Relaxed structures from a DFT study of Se on Mo's site in free-standing monolayer 2H-MoSe2

They can include metastable forms and reference structures, such as a clean host or a free molecule. Learned potentials proposed many of the starting structures, and made any amorphous part.

A slab (Mo35Se73, charge -2), relaxed in r2SCAN+rVV10:
108
Lattice="19.822 0 0 -9.911 17.1663 0 0 0 19" pbc="T T F"
Se -7.917 16.013 7.523
Se 6.596 1.901 7.841
Se 9.909 1.906 7.848
Se 13.216 1.903 7.848
Se 16.531 1.9 7.849
Se -1.657 4.802 7.84
Se 1.648 4.828 7.822
Se 8.255 4.767 7.846
Se 11.563 4.769 7.845
Se 14.872 4.769 7.848
Se -3.298 7.637 7.835
Se 3.305 7.643 7.84
Se 6.608 7.63 7.846
Se 9.911 7.636 7.846
Se 13.216 7.632 7.847
Se 0.001 7.65 7.839
Se -4.932 10.473 7.84
Se -1.637 10.485 7.839
Se 1.652 10.491 7.838
Se 4.946 10.485 7.84
Se 11.563 10.505 7.841
Se -3.252 13.321 7.826
Se 0.012 13.342 7.839
Se 3.286 13.342 7.839
Se 6.554 13.326 7.823
Se -1.626 16.201 7.84
Se 1.647 16.205 7.836
Se 4.923 16.201 7.84
Se 3.232 1.872 7.888
Se -0.005 1.985 7.862
Se 4.941 4.752 7.852
Se 8.267 10.513 7.853
Se -6.534 13.303 7.852
Se 9.904 13.432 7.888
Se -4.877 16.173 7.852
Se 8.188 16.177 7.862
Mo 4.941 2.834 9.499
Mo -1.677 2.912 9.5
Mo 8.25 2.857 9.5
Mo 11.561 2.862 9.5
Mo 14.871 2.859 9.5
Mo 1.61 2.973 9.499
Mo 3.299 5.749 9.499
Mo 6.602 5.719 9.5
Mo 9.91 5.724 9.5
Mo 13.214 5.724 9.5
Mo -3.303 5.754 9.5
Mo 0.004 5.76 9.499
Mo -4.942 8.58 9.5
Mo -1.65 8.591 9.5
Mo 1.653 8.596 9.5
Mo 4.954 8.585 9.5
Mo 8.26 8.591 9.5
Mo 11.563 8.595 9.5
Mo -6.58 11.406 9.5
Mo -3.278 11.433 9.5
Mo 0.008 11.44 9.5
Mo 3.293 11.438 9.5
Mo 6.582 11.437 9.5
Mo 9.927 11.471 9.5
Mo -8.13 14.349 9.501
Mo -4.871 14.256 9.501
Mo -1.63 14.289 9.5
Mo 1.645 14.3 9.5
Mo 4.924 14.283 9.5
Mo 8.14 14.287 9.5
Se -9.235 16.772 9.502
Mo -6.581 17.032 9.5
Mo -3.257 17.162 9.5
Mo 0.008 17.157 9.5
Mo 3.276 17.151 9.5
Mo 6.549 17.162 9.5
Se 3.232 1.872 11.111
Se -0.004 1.986 11.137
Se 4.941 4.752 11.147
Se 8.267 10.512 11.147
Se -6.534 13.303 11.149
Se 9.904 13.432 11.112
Se -4.877 16.173 11.149
Se 8.188 16.177 11.138
Se 6.596 1.902 11.159
Se 9.909 1.906 11.152
Se 13.216 1.903 11.152
Se 16.531 1.9 11.151
Se -1.656 4.802 11.159
Se 1.648 4.827 11.176
Se 8.254 4.767 11.153
Se 11.563 4.769 11.155
Se 14.872 4.769 11.152
Se -3.298 7.637 11.164
Se 0.001 7.65 11.16
Se 3.305 7.642 11.16
Se 6.608 7.63 11.154
Se 9.911 7.636 11.153
Se 13.216 7.632 11.152
Se -4.932 10.473 11.161
Se -1.637 10.485 11.161
Se 1.652 10.491 11.162
Se 4.946 10.485 11.16
Se 11.562 10.504 11.159
Se -3.251 13.321 11.175
Se 0.012 13.342 11.161
Se 3.286 13.342 11.161
Se 6.554 13.326 11.177
Se -1.626 16.201 11.161
Se 1.647 16.205 11.165
Se 4.923 16.201 11.16
Se -7.917 16.013 11.477

A slab (Mo35Se73, charge -2, net moment 2 μB), relaxed in r2SCAN+rVV10:
108
Lattice="19.822 0 0 -9.911 17.1663 0 0 0 19" pbc="T T F"
Se 6.608 1.903 7.846
Se 9.914 1.905 7.845
Se 13.215 1.902 7.845
Se -0.061 2.112 7.761
Se 1.657 4.838 7.823
Se 4.952 4.77 7.846
Se 8.26 4.768 7.846
Se 11.565 4.767 7.844
Se 14.871 4.769 7.848
Se -1.661 4.852 7.822
Se 3.305 7.65 7.839
Se 6.607 7.632 7.845
Se 9.912 7.631 7.844
Se 13.215 7.629 7.844
Se -3.307 7.651 7.837
Se 0.001 7.666 7.837
Se -4.938 10.477 7.837
Se -1.644 10.495 7.838
Se 1.649 10.497 7.837
Se 4.942 10.485 7.836
Se 8.255 10.492 7.845
Se 11.566 10.492 7.848
Se -6.541 13.302 7.823
Se -3.272 13.333 7.837
Se 0.004 13.345 7.837
Se 3.285 13.34 7.838
Se 6.566 13.323 7.836
Se -8.113 16.058 7.762
Se -4.892 16.181 7.822
Se -1.633 16.203 7.839
Se 1.641 16.202 7.836
Se 4.909 16.189 7.835
Se 3.296 1.902 7.859
Se 16.529 1.885 7.869
Se 9.898 13.369 7.867
Se 8.183 16.168 7.861
Se 0.763 0.442 9.5
Mo 4.962 2.864 9.5
Mo 8.26 2.857 9.499
Mo 11.563 2.861 9.499
Mo 14.863 2.858 9.5
Mo -1.695 2.993 9.5
Mo 1.619 2.99 9.5
Mo 6.605 5.723 9.5
Mo 9.914 5.723 9.499
Mo 13.215 5.723 9.499
Mo -3.305 5.763 9.5
Mo 0.003 5.777 9.5
Mo 3.307 5.755 9.5
Mo -4.951 8.585 9.499
Mo -1.654 8.601 9.5
Mo 1.652 8.602 9.5
Mo 4.95 8.589 9.5
Mo 8.26 8.582 9.499
Mo 11.565 8.582 9.499
Mo -6.572 11.422 9.499
Mo -3.289 11.433 9.499
Mo 0.003 11.446 9.499
Mo 3.292 11.437 9.5
Mo 6.578 11.422 9.5
Mo 9.908 11.442 9.5
Mo -8.17 14.201 9.5
Mo -4.907 14.28 9.5
Mo -1.635 14.295 9.499
Mo 1.64 14.297 9.5
Mo 4.918 14.283 9.5
Mo 8.187 14.277 9.5
Mo -6.509 17.072 9.5
Mo 6.546 17.112 9.5
Mo -3.274 17.152 9.5
Mo 0.003 17.158 9.499
Mo 3.271 17.151 9.5
Se 3.296 1.902 11.141
Se 16.529 1.885 11.131
Se 9.898 13.369 11.132
Se 8.184 16.169 11.137
Se 6.608 1.903 11.153
Se 9.914 1.905 11.154
Se 13.215 1.902 11.154
Se -0.061 2.112 11.239
Se 1.657 4.838 11.176
Se 4.952 4.77 11.153
Se 8.26 4.768 11.153
Se 11.565 4.767 11.155
Se 14.87 4.769 11.152
Se -1.661 4.853 11.178
Se 3.305 7.65 11.16
Se 6.607 7.632 11.154
Se 9.912 7.631 11.155
Se 13.215 7.629 11.155
Se -3.307 7.651 11.162
Se 0.001 7.666 11.162
Se -4.938 10.477 11.162
Se -1.644 10.495 11.161
Se 1.649 10.497 11.162
Se 4.942 10.485 11.163
Se 8.255 10.492 11.154
Se 11.567 10.492 11.151
Se -6.54 13.301 11.176
Se -3.271 13.333 11.162
Se 0.004 13.345 11.162
Se 3.284 13.34 11.161
Se 6.566 13.323 11.163
Se -8.113 16.058 11.238
Se -4.891 16.181 11.177
Se -1.633 16.203 11.16
Se 1.641 16.202 11.163
Se 4.909 16.189 11.164

A slab (Mo35Se73, charge -2), relaxed in HSE06:
108
Lattice="19.6876 0 0 -9.8438 17.05 0 0 0 19" pbc="T T F"
Se -0.054 2.054 7.787
Se -1.651 4.802 7.823
Se 1.645 4.78 7.845
Se -3.281 7.596 7.846
Se 0 7.6 7.847
Se 3.281 7.59 7.848
Se -4.907 10.41 7.846
Se -1.636 10.422 7.846
Se 1.635 10.422 7.847
Se 4.909 10.416 7.846
Se -6.511 13.219 7.823
Se -3.262 13.25 7.847
Se 6.533 13.245 7.848
Se -0.001 13.255 7.847
Se 3.263 13.25 7.846
Se -8.093 15.976 7.787
Se -4.883 16.084 7.845
Se -1.631 16.096 7.848
Se 1.631 16.093 7.846
Se 4.894 16.085 7.848
Se 8.121 16.055 7.832
Se 3.271 1.889 7.858
Se 6.563 1.893 7.853
Se 9.845 1.893 7.853
Se 13.124 1.889 7.854
Se 16.405 1.874 7.87
Se 4.921 4.737 7.853
Se 8.205 4.737 7.852
Se 11.489 4.736 7.853
Se 14.772 4.74 7.855
Se 6.562 7.579 7.853
Se 9.846 7.58 7.853
Se 13.129 7.579 7.852
Se 8.198 10.421 7.854
Se 11.491 10.421 7.855
Se 9.825 13.268 7.869
Se 0.609 0.352 9.501
Mo 4.922 2.842 9.5
Mo 8.203 2.841 9.5
Mo 11.482 2.841 9.5
Mo 14.762 2.843 9.5
Mo 1.632 2.919 9.5
Mo -1.698 2.962 9.5
Mo -3.275 5.72 9.5
Mo -0.001 5.718 9.5
Mo 3.285 5.704 9.5
Mo 6.562 5.683 9.5
Mo 9.846 5.684 9.5
Mo 13.128 5.687 9.5
Mo -4.915 8.529 9.5
Mo -1.641 8.539 9.5
Mo 1.639 8.536 9.5
Mo 4.916 8.526 9.5
Mo 8.202 8.522 9.5
Mo 11.49 8.524 9.5
Mo 6.534 11.35 9.5
Mo -6.528 11.353 9.5
Mo -3.27 11.359 9.5
Mo -0.002 11.365 9.5
Mo 3.267 11.359 9.5
Mo 9.843 11.361 9.5
Mo -8.129 14.097 9.5
Mo -4.893 14.19 9.5
Mo -1.632 14.202 9.5
Mo 1.627 14.2 9.5
Mo 4.888 14.188 9.5
Mo 8.159 14.167 9.5
Mo -6.5 17.004 9.5
Mo -3.262 17.043 9.5
Mo -0.002 17.044 9.5
Mo 3.253 17.033 9.5
Mo 6.505 17.03 9.5
Se 3.271 1.889 11.142
Se 6.563 1.893 11.147
Se 9.845 1.893 11.148
Se 13.124 1.889 11.146
Se 16.405 1.874 11.131
Se 4.921 4.737 11.147
Se 8.205 4.737 11.148
Se 11.489 4.736 11.147
Se 14.772 4.74 11.145
Se 6.562 7.579 11.148
Se 9.846 7.58 11.147
Se 13.129 7.579 11.149
Se 8.198 10.421 11.146
Se 11.491 10.421 11.145
Se 9.825 13.268 11.131
Se -0.054 2.054 11.213
Se -1.651 4.802 11.177
Se 1.645 4.78 11.155
Se -3.281 7.596 11.154
Se 0 7.6 11.153
Se 3.281 7.59 11.152
Se -4.907 10.41 11.154
Se -1.636 10.422 11.155
Se 1.635 10.422 11.153
Se 4.909 10.416 11.154
Se -6.511 13.219 11.177
Se -3.262 13.25 11.153
Se 6.533 13.245 11.152
Se -0.001 13.255 11.153
Se 3.263 13.25 11.154
Se -8.094 15.976 11.213
Se -4.883 16.084 11.155
Se -1.631 16.096 11.152
Se 1.631 16.093 11.154
Se 4.894 16.085 11.152
Se 8.122 16.055 11.167

A slab (Mo35Se73, charge -2), relaxed in HSE06:
108
Lattice="19.6876 0 0 -9.8438 17.05 0 0 0 19" pbc="T T F"
Se -7.86 15.904 7.541
Se 6.548 1.889 7.848
Se 1.634 4.8 7.828
Se -3.279 7.585 7.843
Se -0.003 7.598 7.847
Se 3.279 7.592 7.848
Se -4.9 10.402 7.848
Se -1.628 10.414 7.847
Se 1.639 10.42 7.845
Se 4.908 10.414 7.848
Se 11.481 10.433 7.848
Se -3.229 13.23 7.833
Se 6.503 13.234 7.828
Se 0.011 13.252 7.847
Se 3.262 13.253 7.847
Se -1.615 16.092 7.848
Se 1.635 16.096 7.843
Se 3.202 1.862 7.899
Se 9.838 1.894 7.856
Se 13.12 1.892 7.856
Se 16.408 1.893 7.851
Se -0.005 1.973 7.872
Se 4.905 4.72 7.861
Se 8.195 4.735 7.854
Se 11.48 4.738 7.851
Se 14.765 4.741 7.856
Se -1.65 4.766 7.851
Se 6.56 7.579 7.853
Se 9.84 7.585 7.854
Se 13.122 7.582 7.856
Se 8.208 10.441 7.861
Se -6.487 13.212 7.858
Se 9.832 13.345 7.899
Se -4.841 16.061 7.858
Se 4.892 16.095 7.851
Se 8.133 16.067 7.872
Mo 16.348 0.012 9.501
Mo 4.905 2.815 9.5
Mo 8.189 2.838 9.5
Mo 11.477 2.846 9.501
Mo 14.763 2.843 9.501
Mo 18.006 2.886 9.501
Mo 1.592 2.962 9.5
Mo -3.286 5.716 9.501
Mo 0.003 5.723 9.5
Mo 3.273 5.711 9.5
Mo 6.554 5.681 9.5
Mo 9.839 5.686 9.5
Mo 13.117 5.687 9.5
Mo -4.911 8.522 9.501
Mo -1.642 8.533 9.5
Mo 1.638 8.539 9.5
Mo 4.917 8.527 9.5
Mo 8.2 8.533 9.5
Mo 11.48 8.538 9.5
Mo -6.539 11.328 9.501
Mo -3.257 11.356 9.501
Mo 0.006 11.363 9.5
Mo 3.268 11.361 9.5
Mo 6.534 11.36 9.5
Mo 9.858 11.393 9.5
Mo -8.071 14.244 9.501
Mo -4.835 14.158 9.501
Mo -1.619 14.192 9.501
Mo 1.633 14.205 9.501
Mo 4.889 14.186 9.5
Mo 8.075 14.19 9.5
Se -9.155 16.653 9.503
Mo -6.527 16.916 9.501
Mo -3.237 17.048 9.501
Mo 0.008 17.042 9.501
Mo 3.251 17.037 9.501
Se 3.202 1.863 11.101
Se 9.838 1.895 11.145
Se 13.12 1.892 11.145
Se -0.005 1.974 11.129
Se 4.905 4.72 11.14
Se 8.195 4.736 11.147
Se 11.479 4.738 11.149
Se 14.765 4.741 11.145
Se 6.56 7.579 11.147
Se 9.84 7.584 11.147
Se 13.122 7.582 11.145
Se 8.208 10.441 11.14
Se -6.486 13.212 11.144
Se 9.831 13.344 11.102
Se -4.841 16.061 11.144
Se 8.133 16.067 11.129
Se 6.548 1.89 11.153
Se 16.408 1.893 11.15
Se -1.649 4.766 11.15
Se 1.634 4.8 11.172
Se -3.279 7.585 11.158
Se -0.003 7.598 11.154
Se 3.279 7.592 11.153
Se -4.9 10.402 11.153
Se -1.628 10.414 11.154
Se 1.639 10.42 11.156
Se 4.908 10.414 11.153
Se 11.481 10.433 11.153
Se -3.228 13.23 11.169
Se 6.504 13.235 11.172
Se 0.011 13.252 11.154
Se 3.262 13.253 11.154
Se -1.615 16.092 11.153
Se 1.635 16.096 11.158
Se 4.891 16.095 11.15
Se -7.861 15.905 11.459

A slab (Mo35Se73, charge -2, net moment 2 μB), relaxed in HSE06:
108
Lattice="19.6876 0 0 -9.8438 17.05 0 0 0 19" pbc="T T F"
Se -0.053 2.094 7.767
Se -1.647 4.821 7.827
Se 1.646 4.81 7.828
Se -3.282 7.6 7.846
Se 0.002 7.616 7.844
Se 3.284 7.599 7.846
Se -4.904 10.408 7.846
Se -1.631 10.424 7.845
Se 1.639 10.427 7.845
Se 4.908 10.413 7.844
Se -6.493 13.215 7.828
Se -3.246 13.243 7.844
Se 3.263 13.25 7.846
Se 6.518 13.229 7.841
Se 0.006 13.255 7.845
Se -8.057 15.963 7.769
Se -4.852 16.068 7.825
Se -1.62 16.093 7.847
Se 1.629 16.093 7.844
Se 4.871 16.08 7.84
Se 3.273 1.889 7.868
Se 6.564 1.89 7.854
Se 9.846 1.893 7.852
Se 13.124 1.89 7.853
Se 16.415 1.873 7.876
Se 4.919 4.738 7.854
Se 8.204 4.736 7.853
Se 11.487 4.737 7.852
Se 14.77 4.738 7.855
Se 6.563 7.58 7.852
Se 9.846 7.58 7.852
Se 13.127 7.579 7.852
Se 8.199 10.421 7.853
Se 11.489 10.423 7.855
Se 9.83 13.28 7.875
Se 8.124 16.058 7.875
Se 0.752 0.438 9.5
Mo 4.931 2.846 9.5
Mo 8.205 2.838 9.5
Mo 11.484 2.842 9.5
Mo 14.761 2.841 9.5
Mo -1.683 2.979 9.5
Mo 1.615 2.98 9.5
Mo -3.282 5.725 9.5
Mo 0.004 5.742 9.5
Mo 3.284 5.718 9.5
Mo 6.561 5.686 9.5
Mo 9.846 5.684 9.5
Mo 13.127 5.686 9.5
Mo -4.916 8.529 9.5
Mo -1.64 8.545 9.5
Mo 1.643 8.546 9.5
Mo 4.919 8.53 9.5
Mo 8.204 8.524 9.5
Mo 11.488 8.525 9.5
Mo -6.527 11.346 9.5
Mo 6.533 11.344 9.5
Mo -3.263 11.357 9.5
Mo 0.004 11.368 9.5
Mo 3.27 11.361 9.5
Mo 9.841 11.363 9.5
Mo -8.107 14.106 9.5
Mo -4.868 14.183 9.5
Mo -1.621 14.199 9.5
Mo 1.631 14.2 9.5
Mo 4.885 14.187 9.5
Mo 8.125 14.175 9.5
Mo -6.447 16.958 9.5
Mo -3.249 17.034 9.5
Mo 0.004 17.044 9.5
Mo 3.247 17.036 9.5
Mo 6.493 16.996 9.5
Se 3.274 1.889 11.132
Se 6.564 1.89 11.146
Se 9.846 1.893 11.148
Se 13.124 1.89 11.147
Se 16.415 1.872 11.124
Se 4.919 4.738 11.146
Se 8.204 4.736 11.147
Se 11.487 4.736 11.148
Se 14.77 4.738 11.145
Se 6.563 7.58 11.148
Se 9.846 7.58 11.148
Se 13.127 7.579 11.148
Se 8.199 10.421 11.147
Se 11.489 10.423 11.145
Se 9.83 13.28 11.125
Se 8.126 16.059 11.123
Se -0.053 2.094 11.233
Se -1.647 4.821 11.173
Se 1.646 4.81 11.172
Se -3.282 7.6 11.155
Se 0.003 7.616 11.156
Se 3.284 7.599 11.154
Se -4.904 10.408 11.155
Se -1.631 10.424 11.155
Se 1.639 10.427 11.155
Se 4.908 10.414 11.156
Se -6.493 13.215 11.173
Se -3.246 13.243 11.156
Se 3.263 13.25 11.154
Se 6.519 13.229 11.159
Se 0.006 13.255 11.155
Se -8.058 15.963 11.231
Se -4.852 16.068 11.175
Se -1.62 16.094 11.154
Se 1.629 16.093 11.156
Se 4.871 16.08 11.16

A slab (Mo35Se73, charge -2), relaxed in HSE06:
108
Lattice="19.6876 0 0 -9.8438 17.05 0 0 0 19" pbc="T T F"
Se -0.047 2.059 7.787
Se -1.646 4.811 7.821
Se 1.65 4.782 7.846
Se -3.278 7.599 7.846
Se 0.005 7.604 7.847
Se 3.284 7.591 7.848
Se -4.902 10.412 7.846
Se -1.633 10.424 7.845
Se 1.637 10.423 7.847
Se 4.91 10.416 7.846
Se -6.5 13.219 7.82
Se 3.261 13.25 7.845
Se 6.527 13.242 7.844
Se -3.257 13.252 7.847
Se 0.001 13.257 7.846
Se -8.086 15.981 7.788
Se -4.878 16.088 7.846
Se -1.628 16.099 7.848
Se 1.631 16.095 7.846
Se 4.888 16.081 7.844
Se 8.119 16.055 7.837
Se 3.279 1.894 7.856
Se 6.569 1.897 7.853
Se 9.85 1.896 7.853
Se 13.129 1.89 7.854
Se 16.414 1.876 7.874
Se 4.927 4.741 7.853
Se 8.211 4.74 7.852
Se 11.494 4.739 7.853
Se 14.776 4.742 7.856
Se 6.567 7.582 7.853
Se 9.851 7.584 7.853
Se 13.133 7.582 7.851
Se 8.201 10.425 7.854
Se 11.495 10.425 7.855
Se 9.831 13.277 7.873
Se 0.607 0.352 9.5
Mo 4.928 2.845 9.5
Mo 8.209 2.845 9.5
Mo 11.487 2.844 9.5
Mo 14.765 2.845 9.5
Mo 1.642 2.92 9.5
Mo -1.686 2.976 9.5
Mo -3.271 5.724 9.5
Mo 0.004 5.723 9.5
Mo 3.29 5.706 9.5
Mo 6.568 5.687 9.5
Mo 9.851 5.687 9.5
Mo 13.133 5.691 9.5
Mo -4.911 8.532 9.5
Mo -1.637 8.542 9.5
Mo 1.643 8.538 9.5
Mo 4.919 8.527 9.5
Mo 8.206 8.526 9.5
Mo 11.495 8.528 9.5
Mo -6.522 11.355 9.5
Mo -3.265 11.362 9.5
Mo 0 11.367 9.5
Mo 3.268 11.359 9.5
Mo 6.535 11.35 9.5
Mo 9.846 11.365 9.5
Mo -8.11 14.101 9.5
Mo -4.886 14.192 9.5
Mo -1.628 14.204 9.5
Mo 1.628 14.201 9.5
Mo 4.884 14.187 9.5
Mo 8.143 14.167 9.5
Mo -6.495 17.013 9.5
Mo -3.258 17.046 9.5
Mo 0 17.047 9.5
Mo 3.253 17.034 9.5
Mo 6.496 17.018 9.5
Se 3.279 1.893 11.144
Se 6.569 1.897 11.148
Se 9.85 1.896 11.148
Se 13.129 1.89 11.147
Se 16.414 1.876 11.127
Se 4.927 4.741 11.148
Se 8.211 4.741 11.148
Se 11.494 4.739 11.147
Se 14.776 4.742 11.145
Se 6.567 7.583 11.148
Se 9.851 7.584 11.147
Se 13.133 7.582 11.149
Se 8.201 10.425 11.146
Se 11.495 10.426 11.144
Se 9.832 13.276 11.126
Se -0.047 2.058 11.213
Se -1.646 4.811 11.18
Se 1.65 4.782 11.155
Se -3.278 7.599 11.155
Se 0.005 7.604 11.154
Se 3.284 7.592 11.153
Se -4.902 10.412 11.154
Se -1.633 10.424 11.155
Se 1.637 10.423 11.154
Se 4.91 10.416 11.154
Se -6.5 13.219 11.179
Se 3.261 13.25 11.155
Se 6.527 13.242 11.156
Se -3.257 13.252 11.153
Se 0.001 13.257 11.154
Se -8.086 15.981 11.212
Se -4.879 16.088 11.154
Se -1.628 16.099 11.153
Se 1.631 16.095 11.154
Se 4.887 16.081 11.157
Se 8.119 16.054 11.163

A slab (Mo35Se73, charge +2), relaxed in rev-vdW-DF2:
108
Lattice="19.8217 0 0 -9.9108 17.1661 0 0 0 19" pbc="T T F"
Se 3.295 1.905 7.811
Se 6.617 1.917 7.816
Se 9.916 1.911 7.821
Se 13.219 1.914 7.844
Se -1.651 4.816 7.811
Se 4.96 4.785 7.822
Se 8.261 4.77 7.826
Se 11.56 4.763 7.828
Se 14.86 4.762 7.824
Se 1.677 4.886 7.797
Se -3.309 7.644 7.817
Se 3.313 7.649 7.833
Se 6.609 7.625 7.83
Se 9.907 7.617 7.822
Se 13.207 7.619 7.818
Se 0.002 7.659 7.825
Se -4.95 10.477 7.812
Se -1.646 10.495 7.818
Se 1.652 10.495 7.827
Se 4.948 10.475 7.83
Se 8.254 10.467 7.829
Se 11.56 10.467 7.822
Se -6.58 13.302 7.812
Se -3.281 13.334 7.815
Se 0.005 13.349 7.822
Se 3.287 13.336 7.835
Se 6.572 13.306 7.831
Se 9.905 13.317 7.815
Se -8.053 16.136 7.762
Se -4.866 16.175 7.78
Se -1.628 16.213 7.816
Se 1.641 16.214 7.832
Se 4.87 16.182 7.821
Se 8.032 16.163 7.789
Se 16.551 1.905 7.89
Se 0.027 2.053 7.876
Mo 1.652 2.996 9.44
Mo 9.91 0.009 9.502
Mo 4.953 2.872 9.482
Mo 8.265 2.859 9.497
Mo 11.556 2.859 9.506
Mo 14.868 2.872 9.523
Mo 3.32 5.745 9.512
Mo 6.607 5.72 9.504
Mo 9.91 5.719 9.502
Mo 13.214 5.721 9.5
Mo 16.501 5.745 9.493
Mo -0.001 5.759 9.503
Mo -1.657 8.598 9.498
Mo 1.656 8.598 9.506
Mo 4.963 8.581 9.513
Mo 8.262 8.567 9.506
Mo 11.559 8.567 9.498
Mo 14.858 8.582 9.49
Mo -3.302 11.434 9.493
Mo -0.001 11.447 9.502
Mo 3.3 11.434 9.51
Mo 6.597 11.414 9.508
Mo 9.91 11.42 9.501
Mo 13.223 11.415 9.495
Mo -8.218 14.234 9.494
Mo 8.217 14.233 9.507
Mo -4.932 14.288 9.487
Mo -1.642 14.304 9.495
Mo 1.641 14.304 9.508
Mo 4.931 14.287 9.516
Se 9.909 16.417 9.497
Mo -6.466 17.13 9.476
Mo 6.466 17.13 9.527
Mo -3.282 17.163 9.485
Mo 3.281 17.163 9.518
Mo -1.651 2.996 9.567
Se 3.272 1.905 11.115
Se -0.027 2.056 11.135
Se 6.603 1.914 11.16
Se 9.905 1.911 11.183
Se 13.204 1.917 11.188
Se 16.526 1.904 11.194
Se 1.65 4.817 11.195
Se 4.962 4.762 11.18
Se 8.261 4.763 11.176
Se 11.56 4.77 11.177
Se 14.86 4.785 11.183
Se -1.679 4.887 11.209
Se -3.315 7.65 11.171
Se 3.308 7.644 11.187
Se 6.614 7.619 11.186
Se 9.913 7.617 11.181
Se 13.212 7.625 11.173
Se -0.003 7.66 11.179
Se -4.949 10.476 11.173
Se -1.654 10.495 11.177
Se 1.645 10.495 11.185
Se 4.949 10.477 11.192
Se 8.261 10.467 11.181
Se 11.566 10.467 11.174
Se -6.574 13.307 11.171
Se -3.288 13.337 11.168
Se -0.006 13.349 11.181
Se 3.28 13.334 11.188
Se 6.579 13.302 11.191
Se 9.915 13.318 11.186
Se 8.053 16.136 11.238
Se -8.036 16.165 11.21
Se -4.871 16.182 11.182
Se -1.642 16.214 11.171
Se 1.627 16.212 11.187
Se 4.866 16.174 11.222

A slab (Mo35Se73, charge +1, net moment 1 μB), relaxed in rev-vdW-DF2:
108
Lattice="19.8217 0 0 -9.9108 17.1661 0 0 0 19" pbc="T T F"
Se 3.324 1.92 7.821
Se 6.624 1.916 7.825
Se 9.916 1.912 7.824
Se 13.209 1.907 7.822
Se 16.527 1.892 7.846
Se -0.048 2.12 7.772
Se 1.673 4.82 7.819
Se 4.971 4.779 7.825
Se 8.268 4.773 7.822
Se 11.563 4.77 7.825
Se 14.859 4.768 7.827
Se -1.668 4.853 7.805
Se -3.313 7.645 7.821
Se 3.31 7.643 7.82
Se 6.614 7.631 7.824
Se 9.913 7.628 7.825
Se 13.211 7.627 7.821
Se 0.002 7.654 7.822
Se -4.947 10.475 7.821
Se -1.652 10.491 7.821
Se 1.645 10.491 7.821
Se 4.941 10.478 7.82
Se 8.256 10.485 7.822
Se 11.559 10.484 7.827
Se -6.543 13.296 7.805
Se -3.282 13.341 7.823
Se -0.003 13.346 7.821
Se 3.279 13.337 7.821
Se 6.553 13.305 7.81
Se 9.902 13.364 7.845
Se -8.102 16.065 7.775
Se 8.145 16.146 7.844
Se -4.901 16.204 7.819
Se -1.638 16.211 7.82
Se 1.633 16.207 7.82
Se 4.887 16.187 7.81
Mo 6.635 0.004 9.499
Mo 9.908 0.002 9.499
Se 0.641 0.371 9.502
Mo 1.683 2.94 9.499
Mo 4.973 2.872 9.499
Mo 8.269 2.869 9.499
Mo 11.564 2.863 9.498
Mo 14.859 2.856 9.498
Mo -1.693 2.986 9.499
Mo -3.315 5.748 9.499
Mo 3.321 5.745 9.499
Mo 6.619 5.727 9.499
Mo 9.914 5.723 9.499
Mo 13.213 5.725 9.499
Mo 0.003 5.754 9.499
Mo -1.657 8.591 9.499
Mo 1.656 8.591 9.499
Mo 4.956 8.58 9.498
Mo 8.262 8.583 9.498
Mo 11.565 8.579 9.499
Mo 14.861 8.58 9.499
Mo -6.591 11.421 9.499
Mo -3.299 11.436 9.499
Mo -0.005 11.442 9.499
Mo 3.291 11.434 9.498
Mo 6.588 11.416 9.498
Mo 9.903 11.439 9.498
Mo -8.173 14.205 9.499
Mo -4.928 14.292 9.5
Mo -1.644 14.305 9.499
Mo 1.637 14.299 9.498
Mo 4.92 14.284 9.498
Mo 8.166 14.265 9.498
Mo 6.527 17.103 9.496
Mo -6.524 17.153 9.5
Mo 3.27 17.163 9.498
Se 16.527 1.891 11.15
Se 8.149 16.147 11.146
Se 3.325 1.92 11.179
Se 6.624 1.916 11.173
Se 9.916 1.912 11.173
Se 13.209 1.907 11.175
Se -0.048 2.122 11.228
Se 1.673 4.821 11.179
Se 4.971 4.779 11.173
Se 8.268 4.773 11.175
Se 11.563 4.77 11.173
Se 14.859 4.767 11.17
Se -1.668 4.854 11.193
Se -3.313 7.645 11.177
Se 3.31 7.643 11.178
Se 6.614 7.631 11.173
Se 9.913 7.628 11.173
Se 13.211 7.627 11.176
Se 0.002 7.654 11.175
Se -4.947 10.475 11.177
Se -1.651 10.491 11.177
Se 1.645 10.491 11.176
Se 4.942 10.478 11.176
Se 8.256 10.485 11.175
Se 11.558 10.484 11.171
Se -6.543 13.295 11.194
Se -3.282 13.341 11.176
Se -0.003 13.346 11.176
Se 3.28 13.338 11.175
Se 6.553 13.306 11.185
Se 9.9 13.364 11.151
Se -8.1 16.064 11.227
Se -4.9 16.204 11.18
Se -1.638 16.211 11.178
Se 1.634 16.207 11.177
Se 4.889 16.188 11.185
